Relaxed structures from a DFT study of Cl substituting for Mo at the coincidence interface of tetragonal MoSi2(110) with N-terminated wurtzite AlN(000-1)

They can include metastable forms and reference structures, such as a clean host or a free molecule. Learned potentials proposed many of the starting structures, and made any amorphous part.

A periodic cell (Al36ClMo26N36Si54), relaxed in r2SCAN with the first 30 atoms held:
153
Lattice="9.0347 0 0 4.4959 7.8367 0 1.1527 0.6486 26.192" pbc="T T T"
N 10.333 1.207 21.511
N 4.281 1.218 21.628
N 7.326 1.229 21.636
N 5.795 3.817 21.647
N 8.833 3.816 21.558
N 11.825 3.796 21.621
N 13.349 6.432 21.631
N 7.306 6.453 21.562
N 10.301 6.428 21.676
Al 10.304 2.911 22.219
Al 7.253 8.177 22.232
Al 4.296 2.95 22.343
Al 7.338 2.995 22.297
Al 8.756 5.531 22.294
Al 5.85 5.563 22.297
Al 11.84 5.551 22.33
Al 10.307 8.196 22.339
Al 13.354 8.193 22.272
Si 12.154 7.495 24.739
Mo 9.971 0.997 24.803
Si 7.702 2.291 24.816
Si 9.954 3.616 24.793
Mo 7.682 4.904 24.838
Si 5.426 6.222 24.814
Si 9.951 6.218 24.806
Si 7.698 7.517 24.796
Si 3.211 2.314 24.908
Si 5.39 3.575 24.898
Mo 12.213 4.898 24.947
Mo 5.437 1.001 24.951
Si 7.652 4.893 0.835
Si 12.194 7.524 0.813
Si 0.884 0.973 0.869
Si 5.412 0.975 0.874
Mo 3.152 2.287 0.949
Mo 7.674 2.289 0.88
Si 5.422 3.601 0.873
Si 9.932 3.601 0.871
Si 3.14 4.899 0.872
Mo 5.404 6.207 0.881
Mo 9.925 6.21 0.907
Si 7.667 7.513 0.873
Mo 8.808 0.317 3.137
Si 2.039 1.628 3.141
Si 6.56 1.63 3.117
Si 4.276 2.925 3.146
Si 8.787 2.924 3.122
Mo 6.54 4.236 3.144
Si 8.806 5.548 3.115
Si 4.29 5.552 3.12
Si 6.52 6.838 3.126
Si 11.039 6.842 3.115
Mo 4.292 0.316 3.157
Mo 11.057 4.237 3.155
Si 0.894 0.952 5.379
Si 5.406 0.954 5.377
Mo 3.157 2.27 5.41
Mo 7.678 2.26 5.388
Si 5.424 3.579 5.391
Si 9.944 3.578 5.37
Si 3.141 4.869 5.381
Si 7.65 4.868 5.381
Mo 5.404 6.19 5.393
Mo 9.922 6.176 5.402
Si 7.672 7.496 5.38
Si 12.191 7.498 5.369
Mo 4.287 0.31 7.647
Mo 8.816 0.295 7.645
Si 6.548 1.618 7.633
Si 8.781 2.888 7.599
Mo 6.529 4.21 7.633
Si 4.298 5.523 7.637
Si 8.788 5.521 7.64
Si 6.519 6.819 7.639
Si 11.053 6.826 7.603
Si 2.042 1.596 7.657
Si 4.275 2.892 7.701
Mo 11.07 4.188 7.675
Mo 7.692 2.269 9.817
Si 9.817 3.623 9.811
Si 3.205 4.853 9.797
Mo 9.868 6.195 9.794
Si 7.689 7.421 9.839
Si 12.11 7.551 9.829
Si 0.891 0.93 9.917
Si 5.407 0.928 9.865
Si 7.644 4.869 9.92
Mo 5.412 6.112 9.87
Si 5.468 3.57 9.971
Mo 3.192 2.202 10.092
Cl 10.731 3.368 11.808
Mo 11.955 6.053 11.939
Mo 8.752 0.346 12.048
Si 4.697 2.479 12.188
Si 7.093 2.482 12.209
Si 8.945 6.36 12.177
Si 5.441 5.973 12.306
Si 6.996 8.065 12.255
Si 10.52 8.121 12.48
N 4.317 2.924 13.912
N 7.314 2.994 13.938
N 8.82 5.67 13.902
N 5.809 5.6 14.01
N 11.838 5.618 14.033
N 2.778 0.399 14.059
N 8.833 0.411 14.162
N 5.844 0.394 14.258
N 10.329 2.999 14.33
Al 5.801 3.845 14.62
Al 2.804 3.864 14.634
Al 8.836 3.894 14.591
Al 4.283 1.237 14.745
Al 10.347 6.439 14.731
Al 4.271 6.498 14.715
Al 7.316 6.479 14.676
Al 1.285 1.288 14.754
Al 7.367 1.286 14.782
N 5.802 3.85 16.499
N 2.853 3.88 16.548
N 8.765 3.9 16.517
N 7.308 6.467 16.538
N 1.299 1.217 16.626
N 4.303 1.249 16.592
N 7.323 1.268 16.631
N 4.297 6.467 16.584
N 10.32 6.456 16.595
Al 10.325 3.012 17.086
Al 4.307 2.993 17.224
Al 7.308 3.012 17.222
Al 5.799 5.586 17.196
Al 8.808 5.598 17.22
Al 11.835 5.587 17.241
Al 7.298 8.203 17.223
Al 10.312 8.206 17.24
Al 13.323 8.204 17.239
N 10.326 2.989 19.009
N 4.309 2.971 19.096
N 7.301 2.98 19.095
N 5.799 5.571 19.075
N 8.816 5.591 19.086
N 11.821 5.585 19.121
N 7.311 8.189 19.077
N 10.308 8.19 19.12
N 13.306 8.185 19.102
Al 10.33 1.243 19.646
Al 4.304 1.23 19.749
Al 2.786 3.831 19.728
Al 8.83 3.84 19.691
Al 7.304 6.453 19.708
Al 7.318 1.235 19.754
Al 5.801 3.84 19.759
Al 4.3 6.449 19.754
Al 10.312 6.45 19.783

A periodic cell (Al36Mo27N36Si54), relaxed in r2SCAN with the first 30 atoms held:
153
Lattice="9.0347 0 0 4.4959 7.8367 0 1.1527 0.6486 26.192" pbc="T T T"
N 10.333 1.207 21.511
N 4.281 1.218 21.628
N 7.326 1.229 21.636
N 5.795 3.817 21.647
N 8.833 3.816 21.558
N 11.825 3.796 21.621
N 13.349 6.432 21.631
N 7.306 6.453 21.562
N 10.301 6.428 21.676
Al 10.304 2.911 22.219
Al 7.253 8.177 22.232
Al 4.296 2.95 22.343
Al 7.338 2.995 22.297
Al 8.756 5.531 22.294
Al 5.85 5.563 22.297
Al 11.84 5.551 22.33
Al 10.307 8.196 22.339
Al 13.354 8.193 22.272
Si 12.154 7.495 24.739
Mo 9.971 0.997 24.803
Si 7.702 2.291 24.816
Si 9.954 3.616 24.793
Mo 7.682 4.904 24.838
Si 5.426 6.222 24.814
Si 9.951 6.218 24.806
Si 7.698 7.517 24.796
Si 3.211 2.314 24.908
Si 5.39 3.575 24.898
Mo 12.213 4.898 24.947
Mo 5.437 1.001 24.951
Si 7.653 4.894 0.838
Si 12.194 7.525 0.817
Si 0.885 0.974 0.873
Si 5.413 0.976 0.877
Mo 3.152 2.288 0.95
Mo 7.674 2.291 0.882
Si 5.423 3.602 0.876
Si 9.933 3.602 0.874
Si 3.14 4.9 0.874
Mo 5.405 6.208 0.882
Mo 9.926 6.211 0.908
Si 7.667 7.514 0.877
Mo 8.809 0.319 3.14
Si 2.039 1.63 3.145
Si 6.562 1.632 3.126
Si 4.278 2.927 3.149
Si 8.789 2.926 3.127
Mo 6.542 4.238 3.145
Si 4.292 5.553 3.125
Si 8.807 5.55 3.121
Si 6.52 6.84 3.133
Si 11.04 6.844 3.119
Mo 4.293 0.319 3.16
Mo 11.058 4.239 3.159
Si 0.894 0.954 5.387
Si 5.409 0.956 5.391
Mo 3.161 2.272 5.412
Mo 7.68 2.261 5.394
Si 5.426 3.582 5.395
Si 9.945 3.578 5.381
Si 3.147 4.875 5.385
Si 7.652 4.87 5.388
Mo 5.404 6.193 5.399
Mo 9.925 6.181 5.403
Si 7.673 7.498 5.385
Si 12.192 7.499 5.376
Si 2.054 1.603 7.648
Si 6.56 1.62 7.642
Si 8.797 2.908 7.63
Mo 6.538 4.214 7.631
Si 8.794 5.525 7.635
Si 11.053 6.824 7.616
Mo 4.293 0.309 7.658
Mo 8.818 0.297 7.654
Si 4.29 2.899 7.7
Mo 11.075 4.201 7.661
Si 4.292 5.517 7.671
Si 6.521 6.821 7.653
Mo 7.717 2.296 9.836
Si 9.882 3.655 9.814
Mo 9.868 6.174 9.817
Si 0.919 0.896 9.871
Si 5.429 0.936 9.863
Si 3.162 4.759 9.889
Si 7.633 4.879 9.878
Mo 5.393 6.126 9.882
Si 7.698 7.409 9.911
Si 12.111 7.526 9.854
Mo 3.186 2.191 10.024
Si 5.495 3.563 10.025
Mo 10.155 2.535 11.926
Mo 8.749 0.358 12.042
Mo 11.897 6.01 11.965
Si 4.649 2.534 12.176
Si 7.313 2.491 12.247
Si 9.052 6.356 12.199
Si 2.507 0.36 12.264
Si 5.359 5.938 12.318
Si 6.057 0.345 12.476
N 4.318 2.93 13.938
N 8.818 5.687 13.92
N 7.309 3.006 13.985
N 10.327 2.991 13.957
N 5.798 5.6 14.017
N 2.785 0.403 14.08
N 11.814 5.603 14.062
N 8.817 0.391 14.216
N 5.851 0.413 14.263
Al 8.84 3.912 14.549
Al 2.8 3.854 14.581
Al 5.794 3.853 14.631
Al 4.295 1.24 14.748
Al 1.275 1.281 14.708
Al 4.259 6.482 14.721
Al 7.301 6.482 14.666
Al 10.345 6.465 14.734
Al 7.363 1.286 14.803
N 2.809 3.849 16.495
N 5.801 3.851 16.51
N 8.811 3.877 16.467
N 7.303 6.461 16.535
N 4.305 1.246 16.595
N 1.3 1.253 16.581
N 7.321 1.269 16.647
N 4.293 6.454 16.593
N 10.318 6.463 16.597
Al 4.297 2.99 17.209
Al 7.318 3.013 17.209
Al 10.325 3.004 17.157
Al 5.798 5.584 17.205
Al 8.812 5.593 17.201
Al 11.825 5.575 17.223
Al 7.295 8.205 17.205
Al 13.326 8.203 17.222
Al 10.311 8.207 17.251
N 10.325 2.985 19.032
N 4.302 2.974 19.084
N 7.306 2.984 19.084
N 5.799 5.57 19.079
N 8.814 5.583 19.07
N 11.818 5.576 19.107
N 7.305 8.189 19.062
N 10.307 8.19 19.127
N 13.311 8.184 19.088
Al 1.295 1.232 19.658
Al 4.299 1.23 19.747
Al 2.791 3.832 19.741
Al 8.824 3.843 19.703
Al 7.305 6.453 19.706
Al 7.322 1.236 19.752
Al 5.8 3.838 19.757
Al 4.297 6.447 19.75
Al 10.311 6.446 19.781

A periodic cell (Al36ClMo26N36Si54), relaxed in r2SCAN with the first 30 atoms held:
153
Lattice="9.0347 0 0 4.4959 7.8367 0 1.1527 0.6486 26.192" pbc="T T T"
N 10.333 1.207 21.511
N 4.281 1.218 21.628
N 7.326 1.229 21.636
N 5.795 3.817 21.647
N 8.833 3.816 21.558
N 11.825 3.796 21.621
N 13.349 6.432 21.631
N 7.306 6.453 21.562
N 10.301 6.428 21.676
Al 10.304 2.911 22.219
Al 7.253 8.177 22.232
Al 4.296 2.95 22.343
Al 7.338 2.995 22.297
Al 8.756 5.531 22.294
Al 5.85 5.563 22.297
Al 11.84 5.551 22.33
Al 10.307 8.196 22.339
Al 13.354 8.193 22.272
Si 12.154 7.495 24.739
Mo 9.971 0.997 24.803
Si 7.702 2.291 24.816
Si 9.954 3.616 24.793
Mo 7.682 4.904 24.838
Si 5.426 6.222 24.814
Si 9.951 6.218 24.806
Si 7.698 7.517 24.796
Si 3.211 2.314 24.908
Si 5.39 3.575 24.898
Mo 12.213 4.898 24.947
Mo 5.437 1.001 24.951
Si 7.655 4.923 0.843
Si 12.196 7.553 0.821
Si 0.887 1.004 0.877
Si 5.415 1.007 0.881
Mo 7.676 2.319 0.882
Si 5.423 3.631 0.88
Si 9.934 3.63 0.879
Si 3.143 4.928 0.877
Mo 5.409 6.238 0.88
Mo 9.93 6.239 0.907
Si 7.669 7.543 0.883
Mo 3.156 2.316 0.95
Mo 8.814 0.376 3.138
Si 6.562 1.688 3.14
Si 8.791 2.983 3.135
Mo 6.544 4.296 3.146
Si 4.296 5.61 3.132
Si 8.808 5.607 3.129
Si 6.53 6.9 3.137
Si 11.044 6.903 3.122
Mo 4.299 0.377 3.162
Si 2.042 1.686 3.154
Si 4.286 2.986 3.155
Mo 11.062 4.295 3.155
Si 0.902 1.043 5.392
Si 5.412 1.042 5.415
Mo 7.679 2.346 5.4
Mo 3.17 2.352 5.401
Si 5.434 3.664 5.429
Si 9.942 3.663 5.386
Si 3.152 4.959 5.38
Si 7.654 4.954 5.394
Mo 5.412 6.281 5.395
Mo 9.925 6.269 5.393
Si 7.681 7.584 5.418
Si 12.195 7.588 5.379
Mo 8.828 0.425 7.637
Si 2.059 1.727 7.636
Mo 6.535 4.318 7.644
Mo 11.078 4.3 7.616
Si 4.326 5.65 7.628
Si 8.779 5.626 7.636
Si 11.057 6.958 7.599
Mo 4.284 0.428 7.687
Si 6.558 1.722 7.703
Si 4.292 3.007 7.722
Si 8.79 3.028 7.663
Si 6.544 6.93 7.691
Si 3.186 5.006 9.719
Mo 9.964 6.329 9.691
Si 0.949 1.047 9.835
Si 9.856 3.834 9.818
Mo 7.715 2.435 9.907
Mo 5.384 6.317 9.888
Si 12.153 7.642 9.853
Mo 3.157 2.422 10.032
Si 5.492 3.679 10.002
Si 7.735 7.541 10.044
Si 5.409 1.088 10.142
Si 7.647 5.08 10.232
Mo 8.82 0.375 12.02
Mo 10.1 2.632 11.953
Cl 10.745 5.973 11.99
Si 2.385 0.42 12.148
Si 3.983 3.39 12.225
Si 5.124 5.422 12.211
Si 6.302 0.438 12.255
Si 7.649 2.575 12.339
Si 8.833 4.879 12.274
N 4.236 2.888 13.949
N 5.738 5.48 13.926
N 7.306 8.089 13.923
N 8.758 5.427 13.998
N 10.296 8.114 13.988
N 7.258 2.865 14.068
N 10.304 2.858 14.088
N 13.306 8.071 14.146
N 11.797 5.477 14.36
Al 4.285 1.146 14.595
Al 5.743 3.755 14.642
Al 7.26 6.343 14.573
Al 1.283 1.122 14.671
Al 7.313 1.101 14.738
Al 8.811 3.709 14.73
Al 2.736 3.758 14.742
Al 10.29 6.344 14.689
Al 4.241 6.349 14.752
N 4.294 1.163 16.488
N 5.774 3.769 16.52
N 7.271 6.371 16.473
N 1.282 1.145 16.556
N 7.286 1.155 16.593
N 2.774 3.73 16.617
N 8.785 3.763 16.584
N 4.299 6.384 16.625
N 10.25 6.407 16.578
Al 4.282 2.887 17.212
Al 7.272 2.9 17.217
Al 10.303 2.882 17.212
Al 5.786 5.507 17.21
Al 8.773 5.52 17.2
Al 11.788 5.511 17.167
Al 7.291 8.115 17.155
Al 10.269 8.127 17.23
Al 13.306 8.12 17.218
N 7.301 8.141 19.031
N 4.297 2.915 19.089
N 7.285 2.922 19.089
N 10.309 2.92 19.072
N 5.793 5.521 19.087
N 8.795 5.537 19.073
N 11.799 5.535 19.09
N 10.29 8.146 19.113
N 13.296 8.143 19.088
Al 1.288 1.175 19.66
Al 4.288 1.183 19.745
Al 2.781 3.793 19.725
Al 8.805 3.795 19.698
Al 4.279 6.401 19.736
Al 7.295 6.413 19.703
Al 7.306 1.186 19.753
Al 5.788 3.791 19.756
Al 10.299 6.401 19.768

A periodic cell (Al36ClMo26N36Si54), relaxed in r2SCAN with the first 30 atoms held:
153
Lattice="9.0347 0 0 4.4959 7.8367 0 1.1527 0.6486 26.192" pbc="T T T"
N 10.333 1.207 21.511
N 4.281 1.218 21.628
N 7.326 1.229 21.636
N 5.795 3.817 21.647
N 8.833 3.816 21.558
N 11.825 3.796 21.621
N 13.349 6.432 21.631
N 7.306 6.453 21.562
N 10.301 6.428 21.676
Al 10.304 2.911 22.219
Al 7.253 8.177 22.232
Al 4.296 2.95 22.343
Al 7.338 2.995 22.297
Al 8.756 5.531 22.294
Al 5.85 5.563 22.297
Al 11.84 5.551 22.33
Al 10.307 8.196 22.339
Al 13.354 8.193 22.272
Si 12.154 7.495 24.739
Mo 9.971 0.997 24.803
Si 7.702 2.291 24.816
Si 9.954 3.616 24.793
Mo 7.682 4.904 24.838
Si 5.426 6.222 24.814
Si 9.951 6.218 24.806
Si 7.698 7.517 24.796
Si 3.211 2.314 24.908
Si 5.39 3.575 24.898
Mo 12.213 4.898 24.947
Mo 5.437 1.001 24.951
Si 7.646 4.892 0.833
Si 12.186 7.522 0.813
Si 0.875 0.97 0.871
Si 5.407 0.974 0.874
Mo 3.143 2.284 0.943
Mo 7.666 2.288 0.874
Si 5.415 3.599 0.87
Si 9.924 3.598 0.869
Si 3.132 4.898 0.87
Mo 5.397 6.205 0.873
Mo 9.918 6.209 0.901
Si 7.659 7.512 0.869
Mo 4.277 0.319 3.145
Mo 8.79 0.313 3.131
Si 2.02 1.622 3.135
Si 6.549 1.626 3.116
Si 4.263 2.922 3.138
Si 8.772 2.919 3.12
Mo 6.53 4.236 3.131
Mo 11.044 4.229 3.14
Si 4.272 5.548 3.105
Si 8.796 5.548 3.111
Si 6.506 6.837 3.12
Si 11.025 6.839 3.122
Si 0.864 0.946 5.376
Si 5.4 0.948 5.363
Mo 3.135 2.265 5.4
Mo 7.657 2.254 5.386
Si 5.402 3.57 5.36
Si 9.914 3.573 5.361
Si 3.119 4.872 5.365
Si 7.645 4.865 5.371
Mo 5.374 6.185 5.362
Mo 9.91 6.172 5.38
Si 7.663 7.488 5.374
Si 12.161 7.489 5.406
Si 6.462 6.799 7.532
Mo 4.252 0.266 7.587
Si 2.013 1.605 7.648
Si 4.289 2.851 7.646
Si 8.778 2.896 7.619
Mo 6.506 4.21 7.576
Mo 11.043 4.192 7.612
Si 4.236 5.512 7.622
Mo 8.766 0.289 7.681
Si 6.529 1.58 7.682
Si 8.801 5.559 7.675
Si 10.982 6.828 7.686
Si 7.517 7.514 9.632
Si 9.707 4.103 9.739
Si 3.124 4.679 9.785
Si 7.464 4.859 9.756
Mo 5.349 6.143 9.824
Si 0.914 1.04 9.903
Mo 3.293 2.139 9.932
Mo 7.703 2.333 9.86
Si 5.423 3.578 9.852
Si 12.067 7.556 9.932
Si 5.508 1.245 10.492
Cl 8.343 6.784 11.699
Mo 10.263 3.027 11.897
Mo 11.907 5.81 11.917
Mo 8.904 0.385 12.039
Si 3.719 3.391 12.202
Si 2.306 0.845 12.263
Si 7.87 2.604 12.349
Si 5.295 5.916 12.282
Si 10.913 8.055 12.38
Si 9.59 5.24 12.513
N 4.299 3.034 13.914
N 5.872 5.624 13.947
N 2.839 0.468 13.973
N 7.344 2.996 14.02
N 5.867 0.399 14.08
N 8.926 5.599 14.13
N 8.899 0.401 14.233
N 10.348 3.04 14.174
N 11.878 5.637 14.177
Al 4.352 1.305 14.614
Al 5.824 3.877 14.584
Al 7.373 6.525 14.594
Al 1.333 1.311 14.747
Al 7.386 1.256 14.749
Al 2.809 3.908 14.725
Al 4.339 6.5 14.728
Al 8.847 3.854 14.763
Al 10.411 6.508 14.791
N 4.349 1.268 16.509
N 5.831 3.867 16.484
N 7.34 6.487 16.489
N 1.341 1.262 16.614
N 7.337 1.264 16.609
N 2.836 3.876 16.6
N 8.823 3.869 16.616
N 4.339 6.468 16.605
N 10.353 6.496 16.638
Al 4.337 2.998 17.201
Al 7.315 3 17.228
Al 10.359 3.005 17.217
Al 5.844 5.599 17.189
Al 8.833 5.62 17.216
Al 7.347 8.221 17.18
Al 13.354 8.215 17.214
Al 11.865 5.609 17.256
Al 10.329 8.235 17.251
N 7.333 8.196 19.048
N 4.325 2.974 19.082
N 7.311 2.979 19.097
N 10.345 2.986 19.077
N 5.823 5.575 19.073
N 8.83 5.597 19.084
N 11.838 5.59 19.133
N 10.32 8.204 19.126
N 13.325 8.194 19.087
Al 1.315 1.23 19.656
Al 2.813 3.839 19.742
Al 8.833 3.849 19.701
Al 4.32 6.457 19.749
Al 7.322 6.462 19.706
Al 4.316 1.238 19.75
Al 7.336 1.238 19.757
Al 5.814 3.844 19.757
Al 10.325 6.457 19.783

A periodic cell (Al36ClMo26N36Si54), relaxed in r2SCAN with the first 30 atoms held:
153
Lattice="9.0347 0 0 4.4959 7.8367 0 1.1527 0.6486 26.192" pbc="T T T"
N 10.333 1.207 21.511
N 4.281 1.218 21.628
N 7.326 1.229 21.636
N 5.795 3.817 21.647
N 8.833 3.816 21.558
N 11.825 3.796 21.621
N 13.349 6.432 21.631
N 7.306 6.453 21.562
N 10.301 6.428 21.676
Al 10.304 2.911 22.219
Al 7.253 8.177 22.232
Al 4.296 2.95 22.343
Al 7.338 2.995 22.297
Al 8.756 5.531 22.294
Al 5.85 5.563 22.297
Al 11.84 5.551 22.33
Al 10.307 8.196 22.339
Al 13.354 8.193 22.272
Si 12.154 7.495 24.739
Mo 9.971 0.997 24.803
Si 7.702 2.291 24.816
Si 9.954 3.616 24.793
Mo 7.682 4.904 24.838
Si 5.426 6.222 24.814
Si 9.951 6.218 24.806
Si 7.698 7.517 24.796
Si 3.211 2.314 24.908
Si 5.39 3.575 24.898
Mo 12.213 4.898 24.947
Mo 5.437 1.001 24.951
Si 7.634 4.902 0.845
Si 12.175 7.533 0.823
Si 0.865 0.982 0.879
Si 5.393 0.985 0.885
Mo 7.654 2.298 0.89
Si 5.403 3.611 0.882
Si 9.914 3.61 0.879
Si 3.12 4.908 0.881
Mo 5.385 6.216 0.889
Mo 9.906 6.218 0.916
Si 7.648 7.524 0.882
Mo 3.132 2.295 0.957
Si 6.522 1.647 3.141
Si 8.749 2.942 3.141
Si 4.253 5.57 3.136
Si 8.77 5.568 3.135
Si 6.483 6.858 3.146
Si 11.002 6.861 3.134
Mo 4.254 0.335 3.175
Mo 8.769 0.334 3.155
Si 1.998 1.645 3.156
Si 4.239 2.944 3.163
Mo 6.503 4.255 3.16
Mo 11.02 4.255 3.169
Si 0.83 0.977 5.418
Si 5.351 0.978 5.413
Mo 3.098 2.297 5.426
Mo 7.62 2.287 5.417
Si 5.372 3.608 5.413
Si 9.883 3.604 5.391
Si 3.089 4.902 5.399
Si 7.597 4.895 5.406
Mo 5.349 6.217 5.417
Mo 9.87 6.206 5.425
Si 7.616 7.522 5.407
Si 12.136 7.526 5.404
Mo 4.203 0.338 7.674
Mo 8.739 0.339 7.7
Si 1.976 1.641 7.675
Si 6.483 1.641 7.678
Si 4.214 2.924 7.68
Si 8.715 2.94 7.666
Mo 6.466 4.24 7.664
Mo 11 4.24 7.667
Si 4.228 5.573 7.679
Si 8.71 5.566 7.654
Si 6.435 6.85 7.691
Si 10.976 6.869 7.673
Si 9.756 3.751 9.831
Si 3.107 4.805 9.805
Mo 9.769 6.233 9.823
Si 5.34 1 9.926
Si 9.86 1.07 9.88
Mo 7.609 2.321 9.907
Si 5.368 3.518 9.938
Mo 5.316 6.159 9.944
Si 7.582 7.441 9.944
Mo 3.101 2.236 10.022
Si 7.551 4.938 9.984
Si 11.943 7.567 9.983
Mo 11.945 5.896 11.931
Mo 10.156 2.739 11.977
Cl 4.932 7.543 11.993
Si 3.541 0.527 12.128
Si 7.607 3.304 12.231
Si 4.014 3.425 12.215
Si 5.83 4.972 12.159
Si 9.444 5.164 12.208
Si 10.362 7.888 12.277
N 2.952 0.385 13.882
N 5.897 5.536 13.917
N 4.334 2.988 13.981
N 7.399 2.971 14.02
N 8.969 5.567 13.955
N 5.934 0.382 14.061
N 10.42 2.951 14.065
N 11.934 5.615 14.093
N 8.951 0.372 14.355
Al 7.416 6.442 14.521
Al 1.422 1.22 14.695
Al 7.454 1.229 14.706
Al 4.413 1.259 14.669
Al 5.876 3.822 14.667
Al 8.925 3.822 14.688
Al 2.842 3.887 14.687
Al 4.404 6.463 14.696
Al 10.451 6.464 14.707
N 7.374 6.45 16.443
N 4.382 1.237 16.533
N 5.864 3.834 16.531
N 1.417 1.243 16.585
N 7.356 1.252 16.591
N 8.875 3.844 16.554
N 2.86 3.853 16.564
N 4.372 6.413 16.59
N 10.381 6.465 16.576
Al 13.393 8.191 17.123
Al 4.355 2.974 17.208
Al 7.365 2.972 17.217
Al 10.396 2.975 17.197
Al 5.878 5.576 17.189
Al 8.869 5.591 17.18
Al 11.89 5.585 17.232
Al 7.384 8.178 17.177
Al 10.373 8.201 17.233
N 7.353 8.174 19.047
N 13.347 8.179 19.042
N 4.337 2.96 19.086
N 7.337 2.966 19.091
N 10.363 2.971 19.062
N 5.844 5.563 19.074
N 8.849 5.58 19.06
N 11.852 5.575 19.118
N 10.34 8.184 19.116
Al 1.327 1.212 19.641
Al 4.334 1.22 19.744
Al 7.362 1.22 19.738
Al 2.826 3.827 19.739
Al 5.833 3.83 19.75
Al 8.853 3.836 19.695
Al 7.342 6.444 19.703
Al 4.335 6.45 19.731
Al 10.341 6.442 19.774

A periodic cell (Al36ClMo26N36Si54), relaxed in r2SCAN with the first 30 atoms held:
153
Lattice="9.0347 0 0 4.4959 7.8367 0 1.1527 0.6486 26.192" pbc="T T T"
N 10.333 1.207 21.511
N 4.281 1.218 21.628
N 7.326 1.229 21.636
N 5.795 3.817 21.647
N 8.833 3.816 21.558
N 11.825 3.796 21.621
N 13.349 6.432 21.631
N 7.306 6.453 21.562
N 10.301 6.428 21.676
Al 10.304 2.911 22.219
Al 7.253 8.177 22.232
Al 4.296 2.95 22.343
Al 7.338 2.995 22.297
Al 8.756 5.531 22.294
Al 5.85 5.563 22.297
Al 11.84 5.551 22.33
Al 10.307 8.196 22.339
Al 13.354 8.193 22.272
Si 12.154 7.495 24.739
Mo 9.971 0.997 24.803
Si 7.702 2.291 24.816
Si 9.954 3.616 24.793
Mo 7.682 4.904 24.838
Si 5.426 6.222 24.814
Si 9.951 6.218 24.806
Si 7.698 7.517 24.796
Si 3.211 2.314 24.908
Si 5.39 3.575 24.898
Mo 12.213 4.898 24.947
Mo 5.437 1.001 24.951
Si 7.655 4.919 0.835
Si 12.197 7.549 0.817
Si 0.886 0.999 0.87
Si 5.414 1.002 0.873
Mo 3.155 2.312 0.946
Mo 7.676 2.315 0.876
Si 5.424 3.627 0.872
Si 9.935 3.628 0.871
Si 3.142 4.925 0.87
Mo 5.408 6.233 0.876
Mo 9.93 6.237 0.903
Si 7.668 7.539 0.876
Mo 8.813 0.368 3.135
Si 2.04 1.679 3.145
Si 6.564 1.68 3.121
Si 4.279 2.975 3.139
Si 8.794 2.976 3.112
Mo 6.544 4.288 3.136
Mo 11.061 4.291 3.147
Si 4.296 5.604 3.119
Si 8.812 5.602 3.117
Si 6.523 6.89 3.123
Si 11.044 6.895 3.117
Mo 4.297 0.365 3.151
Si 0.901 1.028 5.404
Si 5.402 1.029 5.38
Mo 3.16 2.341 5.393
Mo 7.689 2.334 5.369
Si 9.947 3.649 5.369
Si 5.425 3.658 5.387
Si 3.152 4.948 5.365
Si 7.666 4.951 5.362
Mo 5.41 6.265 5.389
Mo 9.927 6.26 5.408
Si 7.67 7.571 5.376
Si 12.197 7.571 5.379
Si 6.6 1.725 7.547
Mo 4.295 0.412 7.649
Si 8.818 3.008 7.623
Mo 6.561 4.305 7.586
Mo 11.062 4.321 7.614
Si 4.287 5.622 7.629
Mo 8.832 0.399 7.67
Si 2.069 1.701 7.67
Si 4.263 2.966 7.682
Si 8.78 5.646 7.661
Si 6.53 6.93 7.675
Si 11.056 6.908 7.651
Si 5.573 0.989 9.657
Mo 7.72 2.384 9.843
Si 5.603 3.676 9.763
Si 9.91 3.814 9.762
Si 3.338 4.405 9.765
Mo 5.371 6.202 9.84
Si 0.961 0.98 9.916
Mo 9.823 6.334 9.905
Si 12.16 7.483 9.912
Si 7.649 4.972 9.965
Si 7.614 7.417 10.202
Cl 4.821 1.633 11.726
Mo 10.252 2.716 11.894
Mo 11.885 5.529 11.909
Mo 8.747 0.298 12.043
Si 9.407 5.123 12.227
Si 2.234 0.425 12.257
Si 7.827 2.591 12.314
Si 5.29 5.917 12.303
Si 3.566 3.277 12.429
Si 10.834 7.696 12.35
N 8.827 5.481 13.945
N 7.253 2.892 13.984
N 5.787 5.516 13.974
N 7.268 8.111 13.983
N 10.283 8.053 14.041
N 4.192 2.925 14.075
N 10.306 2.878 14.168
N 11.812 5.465 14.176
N 13.287 8.114 14.227
Al 4.276 1.141 14.629
Al 5.749 3.778 14.618
Al 7.319 6.362 14.592
Al 7.285 1.139 14.707
Al 1.258 1.155 14.73
Al 8.798 3.746 14.673
Al 10.314 6.328 14.728
Al 4.246 6.376 14.736
Al 2.705 3.781 14.833
N 4.296 1.166 16.516
N 5.78 3.782 16.505
N 7.296 6.381 16.489
N 1.286 1.158 16.604
N 7.273 1.179 16.581
N 8.777 3.785 16.554
N 4.279 6.376 16.611
N 10.294 6.39 16.595
N 2.772 3.781 16.667
Al 4.292 2.901 17.213
Al 7.274 2.917 17.207
Al 10.288 2.905 17.217
Al 5.793 5.516 17.197
Al 8.787 5.522 17.209
Al 7.294 8.123 17.178
Al 10.279 8.134 17.232
Al 13.292 8.13 17.202
Al 11.805 5.529 17.267
N 7.303 8.146 19.047
N 4.299 2.921 19.09
N 7.287 2.93 19.084
N 10.306 2.931 19.076
N 5.793 5.529 19.078
N 8.803 5.543 19.078
N 11.806 5.544 19.14
N 10.293 8.148 19.114
N 13.292 8.145 19.079
Al 1.284 1.18 19.656
Al 4.291 1.188 19.748
Al 2.783 3.79 19.737
Al 8.804 3.8 19.703
Al 4.291 6.413 19.75
Al 7.297 6.416 19.705
Al 7.307 1.193 19.752
Al 5.79 3.799 19.755
Al 10.296 6.412 19.785
